Relaxed structures: Pnma Ir3Si4(100) on Fm-3m Au(111)

4 cells of Ir3Si4(100) on 12 of Au(111), with [001] along [10-1]; the film is strained by +2.3% and +0.4% in the plane and −0.7% along its normal. The learned potential PET-MAD placed the film on the substrate, for up to three pairs of terminations. DFT then relaxed up to 6 Å on each side of the interface, with the rest of the substrate held and the rest of the film rigid, and the same atoms of each slab alone.

The interface (60 Au, 48 Ir and 64 Si atoms), relaxed in r2SCAN+rVV10:
172
Lattice="-5.8147 0 0 0 -15.107 0 0 0 43.2" pbc="T T F"
Au -5.813 -13.431 7.132
Au -2.906 -13.431 7.132
Au -4.359 -10.913 7.132
Au -1.452 -10.913 7.132
Au -5.813 -8.396 7.132
Au -2.906 -8.396 7.132
Au -4.359 -5.878 7.132
Au -1.452 -5.878 7.132
Au -5.813 -3.36 7.132
Au -2.906 -3.36 7.132
Au -4.359 -0.842 7.132
Au -1.452 -0.842 7.132
Au -4.361 -12.593 9.56
Au -1.454 -12.593 9.56
Au -2.907 -10.075 9.56
Au 0 -10.075 9.56
Au -4.361 -7.558 9.56
Au -1.454 -7.558 9.56
Au -2.907 -5.04 9.56
Au 0 -5.04 9.56
Au -4.361 -2.522 9.56
Au -1.454 -2.522 9.56
Au -2.907 -0.004 9.56
Au 0 -0.004 9.56
Au -4.361 -14.268 11.931
Au -1.454 -14.268 11.931
Au -2.907 -11.75 11.931
Au 0 -11.75 11.931
Au -4.361 -9.232 11.931
Au -1.454 -9.232 11.931
Au -2.907 -6.714 11.931
Au 0 -6.714 11.931
Au -4.361 -4.196 11.931
Au -1.454 -4.196 11.931
Au -2.907 -1.679 11.931
Au 0 -1.679 11.931
Au -2.87 -13.38 14.209
Au -1.311 -11 14.236
Au -1.349 -0.875 14.24
Au -4.32 -10.874 14.34
Au -2.967 -8.363 14.289
Au -0.102 -8.425 14.322
Au -4.494 -5.894 14.256
Au -0.07 -3.392 14.314
Au -3.01 -3.336 14.265
Au -1.543 -5.815 14.365
Au -4.285 -0.792 14.41
Au -5.783 -13.471 14.495
Au -2.371 -14.857 16.504
Au -2.475 -10.105 16.488
Au -3.958 -12.498 16.642
Au -4.666 -7.432 16.634
Au -3.295 -4.952 16.626
Au -1.765 -2.493 16.637
Au -1.648 -7.45 16.68
Au -4.806 -2.511 16.712
Au -5.447 -15.01 17.003
Au -5.518 -9.959 17.006
Au -0.901 -12.468 17.281
Au -0.426 -4.963 17.264
Si -3.345 -6.818 18.535
Si -3.353 -3.062 18.544
Si -3.52 -14.391 18.555
Si -3.536 -10.592 18.57
Ir -1.19 -14.37 19.4
Ir -4.718 -12.493 19.425
Ir -1.197 -10.614 19.41
Ir -4.671 -8.676 19.435
Ir -1.105 -6.822 19.442
Ir -4.605 -4.944 19.428
Ir -1.103 -3.059 19.431
Ir -4.667 -1.195 19.431
Si -2.422 -12.495 19.92
Si -2.358 -8.704 19.916
Si -2.318 -4.94 19.943
Si -2.352 -1.174 19.907
Si -5.143 -14.409 20.943
Si -5.147 -10.575 20.944
Si -5.062 -6.806 20.98
Si -5.061 -3.071 20.973
Si -1.95 -14.382 21.723
Si -1.955 -10.606 21.727
Si -1.896 -6.835 21.742
Si -1.893 -3.044 21.735
Ir -3.518 -12.496 22.076
Ir -3.491 -8.7 22.073
Ir -3.466 -4.937 22.078
Ir -3.484 -1.178 22.068
Ir -5.808 -14.383 23.234
Ir -5.809 -10.609 23.235
Ir -5.78 -6.829 23.256
Ir -5.781 -3.051 23.252
Si -1.578 -12.499 23.577
Si -1.566 -8.722 23.583
Si -1.553 -4.943 23.591
Si -1.566 -1.166 23.583
Si -4.196 -12.481 24.369
Si -4.196 -8.704 24.369
Si -4.196 -4.927 24.369
Si -4.196 -1.15 24.369
Si -1.098 -14.393 25.358
Si -1.098 -10.617 25.358
Si -1.098 -6.84 25.358
Si -1.098 -3.063 25.358
Ir -2.344 -12.511 25.916
Ir -2.344 -8.735 25.916
Ir -2.344 -4.958 25.916
Ir -2.344 -1.181 25.916
Ir -4.631 -14.348 25.96
Ir -4.631 -10.572 25.96
Ir -4.631 -6.795 25.96
Ir -4.631 -3.018 25.96
Si -0.066 -12.478 26.956
Si -0.066 -8.701 26.956
Si -0.066 -4.924 26.956
Si -0.066 -1.148 26.956
Si -2.973 -14.368 27.73
Si -2.973 -10.591 27.73
Si -2.973 -6.814 27.73
Si -2.973 -3.037 27.73
Ir -1.721 -12.459 28.728
Ir -1.721 -8.682 28.728
Ir -1.721 -4.906 28.728
Ir -1.721 -1.129 28.728
Ir -5.251 -14.408 28.77
Ir -5.251 -10.632 28.77
Ir -5.251 -6.855 28.77
Ir -5.251 -3.078 28.77
Si -4.005 -12.512 29.328
Si -4.005 -8.736 29.328
Si -4.005 -4.959 29.328
Si -4.005 -1.182 29.328
Si -1.287 -14.366 30.317
Si -1.287 -10.589 30.317
Si -1.287 -6.812 30.317
Si -1.287 -3.035 30.317
Si -4.453 -14.374 31.104
Si -4.453 -10.597 31.104
Si -4.453 -6.821 31.104
Si -4.453 -3.044 31.104
Ir -2.865 -12.485 31.43
Ir -2.865 -8.708 31.43
Ir -2.865 -4.931 31.43
Ir -2.865 -1.155 31.43
Ir -0.528 -14.366 32.61
Ir -0.528 -10.589 32.61
Ir -0.528 -6.812 32.61
Ir -0.528 -3.035 32.61
Si -4.807 -12.478 32.977
Si -4.807 -8.701 32.977
Si -4.807 -4.925 32.977
Si -4.807 -1.148 32.977
Si -2.153 -12.472 33.701
Si -2.153 -8.695 33.701
Si -2.153 -4.918 33.701
Si -2.153 -1.142 33.701
Si -5.235 -14.358 34.842
Si -5.235 -10.581 34.842
Si -5.235 -6.805 34.842
Si -5.235 -3.028 34.842
Ir -1.765 -14.361 35.206
Ir -1.765 -10.584 35.206
Ir -1.765 -6.807 35.206
Ir -1.765 -3.031 35.206
Ir -4.007 -12.47 35.25
Ir -4.007 -8.694 35.25
Ir -4.007 -4.917 35.25
Ir -4.007 -1.14 35.25
Si -0.613 -12.469 36.085
Si -0.613 -8.693 36.085
Si -0.613 -4.916 36.085
Si -0.613 -1.139 36.085

The strained slab of Pnma Ir3Si4(100) alone (48 Ir and 64 Si atoms), relaxed in r2SCAN+rVV10:
112
Lattice="-5.8147 0 0 0 -15.107 0 0 0 30.72" pbc="T T F"
Si -3.593 -14.393 6.614
Si -3.594 -10.616 6.614
Si -3.594 -6.839 6.614
Si -3.594 -3.062 6.614
Ir -1.197 -14.392 7.484
Ir -4.763 -12.504 7.515
Ir -1.197 -10.615 7.484
Ir -4.763 -8.727 7.515
Ir -1.197 -6.839 7.484
Ir -4.763 -4.951 7.515
Ir -1.197 -3.062 7.484
Ir -4.763 -1.174 7.515
Si -2.419 -12.504 7.841
Si -2.419 -8.727 7.841
Si -2.419 -4.951 7.841
Si -2.419 -1.174 7.841
Si -5.127 -14.393 8.996
Si -5.127 -10.616 8.996
Si -5.127 -6.839 8.996
Si -5.127 -3.062 8.996
Si -1.977 -14.394 9.742
Si -1.977 -10.617 9.742
Si -1.977 -6.84 9.742
Si -1.977 -3.063 9.742
Ir -3.513 -12.504 10.097
Ir -3.513 -8.727 10.097
Ir -3.513 -4.95 10.097
Ir -3.513 -1.173 10.097
Ir -0.016 -14.395 11.26
Ir -0.016 -10.618 11.26
Ir -0.016 -6.842 11.26
Ir -0.016 -3.065 11.26
Si -1.596 -12.509 11.593
Si -1.596 -8.732 11.593
Si -1.596 -4.956 11.593
Si -1.596 -1.179 11.593
Si -4.236 -12.493 12.383
Si -4.236 -8.716 12.383
Si -4.236 -4.94 12.383
Si -4.236 -1.163 12.383
Si -1.138 -14.406 13.372
Si -1.138 -10.629 13.372
Si -1.138 -6.852 13.372
Si -1.138 -3.075 13.372
Ir -2.384 -12.524 13.93
Ir -2.384 -8.747 13.93
Ir -2.384 -4.97 13.93
Ir -2.384 -1.194 13.93
Ir -4.672 -14.361 13.974
Ir -4.672 -10.584 13.974
Ir -4.672 -6.807 13.974
Ir -4.672 -3.03 13.974
Si -0.107 -12.49 14.97
Si -0.107 -8.714 14.97
Si -0.107 -4.937 14.97
Si -0.107 -1.16 14.97
Si -3.014 -14.38 15.744
Si -3.014 -10.603 15.744
Si -3.014 -6.827 15.744
Si -3.014 -3.05 15.744
Ir -1.762 -12.472 16.742
Ir -1.762 -8.695 16.742
Ir -1.762 -4.918 16.742
Ir -1.762 -1.141 16.742
Ir -5.291 -14.421 16.784
Ir -5.291 -10.644 16.784
Ir -5.291 -6.867 16.784
Ir -5.291 -3.09 16.784
Si -4.046 -12.525 17.341
Si -4.046 -8.748 17.341
Si -4.046 -4.971 17.341
Si -4.046 -1.194 17.341
Si -1.327 -14.378 18.331
Si -1.327 -10.601 18.331
Si -1.327 -6.825 18.331
Si -1.327 -3.048 18.331
Si -4.494 -14.387 19.117
Si -4.494 -10.61 19.117
Si -4.494 -6.833 19.117
Si -4.494 -3.056 19.117
Ir -2.906 -12.497 19.444
Ir -2.906 -8.72 19.444
Ir -2.906 -4.944 19.444
Ir -2.906 -1.167 19.444
Ir -0.569 -14.378 20.623
Ir -0.569 -10.601 20.623
Ir -0.569 -6.824 20.623
Ir -0.569 -3.048 20.623
Si -4.848 -12.491 20.991
Si -4.848 -8.714 20.991
Si -4.848 -4.937 20.991
Si -4.848 -1.16 20.991
Si -2.194 -12.484 21.715
Si -2.194 -8.707 21.715
Si -2.194 -4.931 21.715
Si -2.194 -1.154 21.715
Si -5.275 -14.371 22.856
Si -5.275 -10.594 22.856
Si -5.275 -6.817 22.856
Si -5.275 -3.04 22.856
Ir -1.806 -14.373 23.22
Ir -1.806 -10.597 23.22
Ir -1.806 -6.82 23.22
Ir -1.806 -3.043 23.22
Ir -4.048 -12.483 23.264
Ir -4.048 -8.706 23.264
Ir -4.048 -4.929 23.264
Ir -4.048 -1.153 23.264
Si -0.654 -12.482 24.099
Si -0.654 -8.705 24.099
Si -0.654 -4.928 24.099
Si -0.654 -1.151 24.099

The interface (60 Au, 48 Ir and 64 Si atoms), relaxed in r2SCAN+rVV10:
172
Lattice="-5.8147 0 0 0 -15.107 0 0 0 43.2" pbc="T T F"
Au -5.813 -13.431 6.991
Au -2.906 -13.431 6.991
Au -4.359 -10.913 6.991
Au -1.452 -10.913 6.991
Au -5.813 -8.396 6.991
Au -2.906 -8.396 6.991
Au -4.359 -5.878 6.991
Au -1.452 -5.878 6.991
Au -5.813 -3.36 6.991
Au -2.906 -3.36 6.991
Au -4.359 -0.842 6.991
Au -1.452 -0.842 6.991
Au -4.361 -12.593 9.419
Au -1.454 -12.593 9.419
Au -2.907 -10.075 9.419
Au 0 -10.075 9.419
Au -4.361 -7.558 9.419
Au -1.454 -7.558 9.419
Au -2.907 -5.04 9.419
Au 0 -5.04 9.419
Au -4.361 -2.522 9.419
Au -1.454 -2.522 9.419
Au -2.907 -0.004 9.419
Au 0 -0.004 9.419
Au -4.361 -14.268 11.79
Au -1.454 -14.268 11.79
Au -2.907 -11.75 11.79
Au 0 -11.75 11.79
Au -4.361 -9.232 11.79
Au -1.454 -9.232 11.79
Au -2.907 -6.714 11.79
Au 0 -6.714 11.79
Au -4.361 -4.196 11.79
Au -1.454 -4.196 11.79
Au -2.907 -1.679 11.79
Au 0 -1.679 11.79
Au -4.405 -10.887 14.119
Au -5.8 -8.362 14.145
Au -2.82 -8.385 14.114
Au -2.846 -3.379 14.107
Au -4.41 -0.818 14.09
Au -2.921 -13.411 14.156
Au -0.082 -13.44 14.16
Au -1.493 -10.943 14.187
Au -1.368 -5.912 14.224
Au -4.319 -5.827 14.152
Au -1.507 -0.887 14.188
Au -0.022 -3.375 14.25
Au -4.178 -7.525 16.34
Au -4.189 -2.481 16.337
Au -4.479 -12.546 16.401
Au -2.98 -15.02 16.488
Au -2.955 -10.094 16.502
Au -0.153 -9.973 16.492
Au -2.677 -4.998 16.504
Au -0.186 -0.011 16.512
Au -5.715 -4.992 16.781
Au -1.38 -12.55 17.048
Au -1.308 -7.529 17.182
Au -1.305 -2.464 17.187
Si -3.536 -8.718 18.524
Si -3.54 -1.234 18.527
Si -3.315 -12.52 18.575
Si -3.736 -4.97 18.646
Ir -4.78 -14.337 18.809
Ir -4.783 -10.712 18.825
Ir -5.025 -6.899 18.9
Ir -5.027 -3.045 18.911
Ir -1.663 -4.971 19.823
Ir -1.366 -12.525 19.933
Ir -1.565 -8.678 19.86
Ir -1.567 -1.268 19.856
Si -2.903 -14.424 20.272
Si -2.903 -10.626 20.279
Si -3.063 -6.86 20.276
Si -3.064 -3.083 20.279
Si -5.51 -14.396 21.016
Si -5.513 -10.65 21.027
Si -5.575 -6.872 21.126
Si -5.575 -3.067 21.134
Si -2.4 -12.524 22.023
Si -2.41 -8.745 22.018
Si -2.414 -4.97 22.01
Si -2.409 -1.194 22.015
Ir -3.66 -14.407 22.606
Ir -0.128 -12.522 22.642
Ir -3.659 -10.639 22.611
Ir -0.133 -8.774 22.627
Ir -3.669 -6.86 22.632
Ir -0.138 -4.968 22.632
Ir -3.667 -3.078 22.634
Ir -0.132 -1.157 22.625
Si -1.402 -14.399 23.622
Si -1.399 -10.643 23.623
Si -1.395 -6.867 23.622
Si -1.392 -3.066 23.622
Si -4.294 -12.521 24.412
Si -4.294 -8.744 24.412
Si -4.294 -4.967 24.412
Si -4.294 -1.191 24.412
Ir -3.042 -14.389 25.41
Ir -3.042 -10.612 25.41
Ir -3.042 -6.836 25.41
Ir -3.042 -3.059 25.41
Ir -0.757 -12.562 25.452
Ir -0.757 -8.785 25.452
Ir -0.757 -5.008 25.452
Ir -0.757 -1.231 25.452
Si -5.326 -14.442 26.01
Si -5.326 -10.665 26.01
Si -5.326 -6.889 26.01
Si -5.326 -3.112 26.01
Si -2.608 -12.519 27
Si -2.608 -8.742 27
Si -2.608 -4.965 27
Si -2.608 -1.189 27
Si -5.774 -12.527 27.786
Si -5.774 -8.751 27.786
Si -5.774 -4.974 27.786
Si -5.774 -1.197 27.786
Ir -4.186 -14.417 28.115
Ir -4.186 -10.64 28.115
Ir -4.186 -6.863 28.115
Ir -4.186 -3.087 28.115
Ir -1.887 -12.519 29.302
Ir -1.887 -8.742 29.302
Ir -1.887 -4.966 29.302
Ir -1.887 -1.189 29.302
Si -0.303 -14.408 29.634
Si -0.303 -10.631 29.634
Si -0.303 -6.854 29.634
Si -0.303 -3.078 29.634
Si -3.473 -14.397 30.417
Si -3.473 -10.62 30.417
Si -3.473 -6.844 30.417
Si -3.473 -3.067 30.417
Si -0.76 -12.511 31.42
Si -0.76 -8.735 31.42
Si -0.76 -4.958 31.42
Si -0.76 -1.181 31.42
Ir -5.331 -14.4 31.976
Ir -3.056 -12.512 31.964
Ir -5.331 -10.623 31.976
Ir -3.056 -8.736 31.964
Ir -5.331 -6.847 31.976
Ir -3.056 -4.959 31.964
Ir -5.331 -3.07 31.976
Ir -3.056 -1.182 31.964
Si -1.798 -14.397 33.014
Si -1.798 -10.621 33.014
Si -1.798 -6.844 33.014
Si -1.798 -3.067 33.014
Si -4.656 -12.508 33.792
Si -4.656 -8.732 33.792
Si -4.656 -4.955 33.792
Si -4.656 -1.178 33.792
Ir -2.356 -12.504 34.719
Ir -2.356 -8.727 34.719
Ir -2.356 -4.95 34.719
Ir -2.356 -1.173 34.719
Ir -0.076 -14.397 34.809
Ir -0.076 -10.621 34.809
Ir -0.076 -6.844 34.809
Ir -0.076 -3.067 34.809
Si -3.583 -14.391 35.343
Si -3.583 -10.614 35.343
Si -3.583 -6.837 35.343
Si -3.583 -3.061 35.343
Si -0.559 -12.509 36.216
Si -0.559 -8.732 36.216
Si -0.559 -4.956 36.216
Si -0.559 -1.179 36.216

The strained slab of Pnma Ir3Si4(100) alone (48 Ir and 64 Si atoms), relaxed in r2SCAN+rVV10:
112
Lattice="-5.8147 0 0 0 -15.107 0 0 0 30.72" pbc="T T F"
Si -3.153 -8.737 6.38
Si -3.153 -1.183 6.38
Si -3.743 -12.514 6.668
Si -3.743 -4.96 6.668
Ir -4.768 -14.645 6.863
Ir -4.769 -10.382 6.863
Ir -4.768 -7.092 6.863
Ir -4.769 -2.829 6.863
Ir -1.593 -12.513 7.908
Ir -1.328 -8.737 7.914
Ir -1.593 -4.96 7.908
Ir -1.328 -1.183 7.914
Si -2.902 -14.457 8.231
Si -2.902 -10.569 8.231
Si -2.902 -6.904 8.231
Si -2.902 -3.016 8.231
Si -5.591 -14.403 9.01
Si -5.591 -10.626 9.01
Si -5.591 -6.85 9.01
Si -5.591 -3.072 9.01
Si -2.463 -12.513 10.013
Si -2.428 -8.736 9.992
Si -2.463 -4.96 10.013
Si -2.428 -1.183 9.992
Ir -3.697 -14.411 10.572
Ir -0.165 -12.512 10.594
Ir -3.697 -10.615 10.572
Ir -0.168 -8.736 10.636
Ir -3.697 -6.857 10.572
Ir -0.165 -4.958 10.594
Ir -3.697 -3.061 10.572
Ir -0.168 -1.182 10.636
Si -1.424 -14.4 11.593
Si -1.425 -10.623 11.593
Si -1.424 -6.847 11.593
Si -1.425 -3.07 11.593
Si -4.321 -12.51 12.382
Si -4.321 -8.733 12.382
Si -4.321 -4.957 12.382
Si -4.321 -1.18 12.382
Ir -3.069 -14.378 13.38
Ir -0.784 -12.551 13.422
Ir -3.069 -10.601 13.38
Ir -0.784 -8.774 13.422
Ir -3.069 -6.825 13.38
Ir -0.784 -4.997 13.422
Ir -3.069 -3.048 13.38
Ir -0.784 -1.22 13.422
Si -5.353 -14.431 13.979
Si -5.353 -10.655 13.979
Si -5.353 -6.878 13.979
Si -5.353 -3.101 13.979
Si -2.635 -12.508 14.969
Si -2.635 -8.731 14.969
Si -2.635 -4.955 14.969
Si -2.635 -1.178 14.969
Si -5.801 -12.517 15.755
Si -5.801 -8.74 15.755
Si -5.801 -4.963 15.755
Si -5.801 -1.186 15.755
Ir -4.214 -14.406 16.085
Ir -4.214 -10.629 16.085
Ir -4.214 -6.853 16.085
Ir -4.214 -3.076 16.085
Ir -1.915 -12.508 17.271
Ir -1.915 -8.732 17.271
Ir -1.915 -4.955 17.271
Ir -1.915 -1.178 17.271
Si -0.33 -14.397 17.604
Si -0.33 -10.62 17.604
Si -0.33 -6.843 17.604
Si -0.33 -3.067 17.604
Si -3.501 -14.386 18.386
Si -3.501 -10.61 18.386
Si -3.501 -6.833 18.386
Si -3.501 -3.056 18.386
Si -0.788 -12.501 19.389
Si -0.788 -8.724 19.389
Si -0.788 -4.947 19.389
Si -0.788 -1.17 19.389
Ir -5.359 -14.389 19.945
Ir -3.083 -12.501 19.933
Ir -5.359 -10.613 19.945
Ir -3.083 -8.725 19.933
Ir -5.359 -6.836 19.945
Ir -3.083 -4.948 19.933
Ir -5.359 -3.059 19.945
Ir -3.083 -1.171 19.933
Si -1.825 -14.386 20.984
Si -1.825 -10.61 20.984
Si -1.825 -6.833 20.984
Si -1.825 -3.056 20.984
Si -4.684 -12.497 21.762
Si -4.684 -8.721 21.762
Si -4.684 -4.944 21.762
Si -4.684 -1.167 21.762
Ir -2.384 -12.493 22.689
Ir -2.384 -8.716 22.689
Ir -2.384 -4.939 22.689
Ir -2.384 -1.162 22.689
Ir -0.103 -14.386 22.778
Ir -0.103 -10.61 22.778
Ir -0.103 -6.833 22.778
Ir -0.103 -3.056 22.778
Si -3.61 -14.38 23.312
Si -3.61 -10.603 23.312
Si -3.61 -6.827 23.312
Si -3.61 -3.05 23.312
Si -0.587 -12.498 24.186
Si -0.587 -8.722 24.186
Si -0.587 -4.945 24.186
Si -0.587 -1.168 24.186

The interface (60 Au, 48 Ir and 64 Si atoms), relaxed in r2SCAN+rVV10:
172
Lattice="-5.8147 0 0 0 -15.107 0 0 0 43.2" pbc="T T F"
Au -5.813 -13.431 7.09
Au -2.906 -13.431 7.09
Au -4.359 -10.913 7.09
Au -1.452 -10.913 7.09
Au -5.813 -8.396 7.09
Au -2.906 -8.396 7.09
Au -4.359 -5.878 7.09
Au -1.452 -5.878 7.09
Au -5.813 -3.36 7.09
Au -2.906 -3.36 7.09
Au -4.359 -0.842 7.09
Au -1.452 -0.842 7.09
Au -4.361 -12.593 9.518
Au -1.454 -12.593 9.518
Au -2.907 -10.075 9.518
Au 0 -10.075 9.518
Au -4.361 -7.558 9.518
Au -1.454 -7.558 9.518
Au -2.907 -5.04 9.518
Au 0 -5.04 9.518
Au -4.361 -2.522 9.518
Au -1.454 -2.522 9.518
Au -2.907 -0.004 9.518
Au 0 -0.004 9.518
Au -4.361 -14.268 11.889
Au -1.454 -14.268 11.889
Au -2.907 -11.75 11.889
Au 0 -11.75 11.889
Au -4.361 -9.232 11.889
Au -1.454 -9.232 11.889
Au -2.907 -6.714 11.889
Au 0 -6.714 11.889
Au -4.361 -4.196 11.889
Au -1.454 -4.196 11.889
Au -2.907 -1.679 11.889
Au 0 -1.679 11.889
Au -5.737 -13.39 14.146
Au -1.489 -5.944 14.124
Au -1.451 -10.83 14.218
Au -5.703 -8.411 14.208
Au -5.667 -3.305 14.222
Au -4.242 -0.845 14.155
Au -2.868 -13.383 14.301
Au -2.911 -8.376 14.336
Au -1.434 -0.906 14.273
Au -4.34 -10.92 14.381
Au -2.772 -3.465 14.381
Au -4.342 -5.888 14.685
Au -5.624 -15.017 16.353
Au -0.636 -4.794 16.386
Au -1.206 -12.527 16.464
Au -1.168 -7.528 16.472
Au -4.085 -2.295 16.602
Au -2.713 -14.926 16.728
Au -2.816 -10.092 16.753
Au -5.739 -10.046 16.817
Au -4.009 -12.562 17.2
Au -3.908 -7.595 17.163
Au -3.467 -4.856 17.281
Au -1.349 -2.264 17.311
Si -0.204 -12.046 18.592
Si -0.165 -8.141 18.562
Si -0.132 -4.446 18.623
Si -0.033 -0.567 18.597
Si -2.877 -13.929 19.205
Si -2.893 -10.106 19.22
Si -2.942 -2.498 19.241
Si -2.854 -6.324 19.257
Ir -0.591 -10.092 19.942
Ir -4.114 -12 20.024
Ir -4.107 -8.207 20.02
Ir -4.088 -4.423 20.043
Ir -0.597 -2.529 20.048
Ir -0.624 -13.887 20.07
Ir -0.608 -6.312 20.06
Ir -4.117 -0.644 20.118
Si -1.869 -11.984 20.94
Si -1.858 -8.224 20.953
Si -1.849 -4.407 20.976
Si -1.874 -0.662 20.999
Si -4.707 -10.102 21.72
Si -4.688 -13.873 21.789
Si -4.687 -6.326 21.78
Si -4.7 -2.552 21.776
Ir -3.455 -11.977 22.782
Ir -1.157 -10.099 22.802
Ir -3.455 -8.226 22.783
Ir -1.158 -6.325 22.848
Ir -3.456 -4.435 22.795
Ir -1.156 -2.551 22.837
Ir -3.445 -0.669 22.844
Ir -1.158 -13.874 22.854
Si -5.729 -11.981 23.36
Si -5.729 -8.217 23.36
Si -5.731 -4.438 23.373
Si -5.731 -0.656 23.372
Si -3.015 -13.881 24.372
Si -3.015 -10.105 24.372
Si -3.015 -6.328 24.372
Si -3.015 -2.551 24.372
Si -0.367 -13.873 25.159
Si -0.367 -10.096 25.159
Si -0.367 -6.319 25.159
Si -0.367 -2.542 25.159
Ir -4.594 -11.983 25.488
Ir -4.594 -8.207 25.488
Ir -4.594 -4.43 25.488
Ir -4.594 -0.653 25.488
Ir -2.295 -13.881 26.674
Ir -2.295 -10.104 26.674
Ir -2.295 -6.327 26.674
Ir -2.295 -2.551 26.674
Si -0.71 -11.992 27.007
Si -0.71 -8.216 27.007
Si -0.71 -4.439 27.007
Si -0.71 -0.662 27.007
Si -3.881 -12.003 27.79
Si -3.881 -8.226 27.79
Si -3.881 -4.449 27.79
Si -3.881 -0.673 27.79
Si -1.16 -13.911 28.785
Si -1.16 -10.134 28.785
Si -1.16 -6.358 28.785
Si -1.16 -2.581 28.785
Ir -5.726 -12.028 29.339
Ir -5.726 -8.251 29.339
Ir -5.726 -4.474 29.339
Ir -5.726 -0.698 29.339
Ir -3.438 -13.874 29.384
Ir -3.438 -10.097 29.384
Ir -3.438 -6.32 29.384
Ir -3.438 -2.543 29.384
Si -2.192 -12 30.38
Si -2.192 -8.224 30.38
Si -2.192 -4.447 30.38
Si -2.192 -0.67 30.38
Si -5.099 -13.887 31.152
Si -5.099 -10.111 31.152
Si -5.099 -6.334 31.152
Si -5.099 -2.557 31.152
Ir -0.538 -11.999 32.139
Ir -0.538 -8.222 32.139
Ir -0.538 -4.446 32.139
Ir -0.538 -0.669 32.139
Ir -2.798 -13.893 32.176
Ir -2.798 -10.116 32.176
Ir -2.798 -6.339 32.176
Ir -2.798 -2.563 32.176
Si -4.057 -12.005 32.735
Si -4.057 -8.229 32.735
Si -4.057 -4.452 32.735
Si -4.057 -0.675 32.735
Si -0.904 -13.891 33.724
Si -0.904 -10.114 33.724
Si -0.904 -6.337 33.724
Si -0.904 -2.561 33.724
Si -3.614 -13.897 34.509
Si -3.614 -10.12 34.509
Si -3.614 -6.343 34.509
Si -3.614 -2.567 34.509
Ir -5.062 -12.01 34.839
Ir -5.062 -8.233 34.839
Ir -5.062 -4.457 34.839
Ir -5.062 -0.68 34.839
Ir -1.719 -13.896 35.883
Ir -1.719 -10.119 35.883
Ir -1.719 -6.342 35.883
Ir -1.719 -2.566 35.883
Si -3.068 -12.009 36.199
Si -3.068 -8.232 36.199
Si -3.068 -4.456 36.199
Si -3.068 -0.679 36.199

The strained slab of Pnma Ir3Si4(100) alone (48 Ir and 64 Si atoms), relaxed in r2SCAN+rVV10:
112
Lattice="-5.8147 0 0 0 -15.107 0 0 0 30.72" pbc="T T F"
Si -5.809 -11.95 6.574
Si -5.809 -8.173 6.574
Si -5.809 -4.396 6.574
Si -5.808 -0.62 6.574
Si -2.746 -13.84 7.384
Si -2.746 -10.063 7.384
Si -2.746 -6.286 7.384
Si -2.746 -2.509 7.384
Ir -0.442 -13.839 7.953
Ir -3.958 -11.951 8.032
Ir -0.442 -10.062 7.953
Ir -3.958 -8.175 8.032
Ir -0.442 -6.285 7.953
Ir -3.958 -4.398 8.032
Ir -0.442 -2.508 7.953
Ir -3.958 -0.621 8.032
Si -1.688 -11.95 8.957
Si -1.688 -8.174 8.957
Si -1.688 -4.397 8.957
Si -1.688 -0.62 8.957
Si -4.538 -13.839 9.731
Si -4.538 -10.062 9.731
Si -4.538 -6.285 9.731
Si -4.538 -2.509 9.731
Ir -0.98 -13.837 10.795
Ir -3.269 -11.951 10.782
Ir -0.98 -10.06 10.796
Ir -3.269 -8.174 10.782
Ir -0.98 -6.283 10.795
Ir -3.269 -4.397 10.782
Ir -0.98 -2.507 10.796
Ir -3.269 -0.621 10.782
Si -5.551 -11.948 11.341
Si -5.551 -8.171 11.341
Si -5.551 -4.395 11.341
Si -5.551 -0.618 11.341
Si -2.851 -13.841 12.344
Si -2.851 -10.064 12.344
Si -2.851 -6.287 12.344
Si -2.851 -2.51 12.344
Si -0.203 -13.832 13.13
Si -0.203 -10.055 13.13
Si -0.203 -6.279 13.13
Si -0.203 -2.502 13.13
Ir -4.43 -11.943 13.46
Ir -4.43 -8.166 13.46
Ir -4.43 -4.389 13.46
Ir -4.43 -0.612 13.46
Ir -2.131 -13.84 14.646
Ir -2.131 -10.064 14.646
Ir -2.131 -6.287 14.646
Ir -2.131 -2.51 14.646
Si -0.546 -11.952 14.979
Si -0.546 -8.175 14.979
Si -0.546 -4.398 14.979
Si -0.546 -0.622 14.979
Si -3.716 -11.962 15.761
Si -3.716 -8.186 15.761
Si -3.716 -4.409 15.761
Si -3.716 -0.632 15.761
Si -0.995 -13.871 16.757
Si -0.995 -10.094 16.757
Si -0.995 -6.317 16.757
Si -0.995 -2.54 16.757
Ir -5.562 -11.987 17.311
Ir -5.562 -8.21 17.311
Ir -5.562 -4.434 17.311
Ir -5.562 -0.657 17.311
Ir -3.274 -13.833 17.356
Ir -3.274 -10.056 17.356
Ir -3.274 -6.28 17.356
Ir -3.274 -2.503 17.356
Si -2.028 -11.96 18.352
Si -2.028 -8.183 18.352
Si -2.028 -4.406 18.352
Si -2.028 -0.629 18.352
Si -4.935 -13.847 19.123
Si -4.935 -10.07 19.123
Si -4.935 -6.293 19.123
Si -4.935 -2.517 19.123
Ir -2.634 -13.852 20.148
Ir -0.374 -11.959 20.111
Ir -2.634 -10.076 20.148
Ir -0.374 -8.182 20.111
Ir -2.634 -6.299 20.148
Ir -0.374 -4.405 20.111
Ir -2.634 -2.522 20.148
Ir -0.374 -0.628 20.111
Si -3.893 -11.965 20.707
Si -3.893 -8.188 20.707
Si -3.893 -4.411 20.707
Si -3.893 -0.634 20.707
Si -0.74 -13.85 21.696
Si -0.74 -10.074 21.696
Si -0.74 -6.297 21.696
Si -0.74 -2.52 21.696
Si -3.45 -13.856 22.481
Si -3.45 -10.08 22.481
Si -3.45 -6.303 22.481
Si -3.45 -2.526 22.481
Ir -4.898 -11.97 22.811
Ir -4.898 -8.193 22.811
Ir -4.898 -4.416 22.811
Ir -4.898 -0.639 22.811
Ir -1.555 -13.855 23.855
Ir -1.555 -10.078 23.855
Ir -1.555 -6.302 23.855
Ir -1.555 -2.525 23.855
Si -2.903 -11.969 24.17
Si -2.903 -8.192 24.17
Si -2.903 -4.415 24.17
Si -2.903 -0.638 24.17
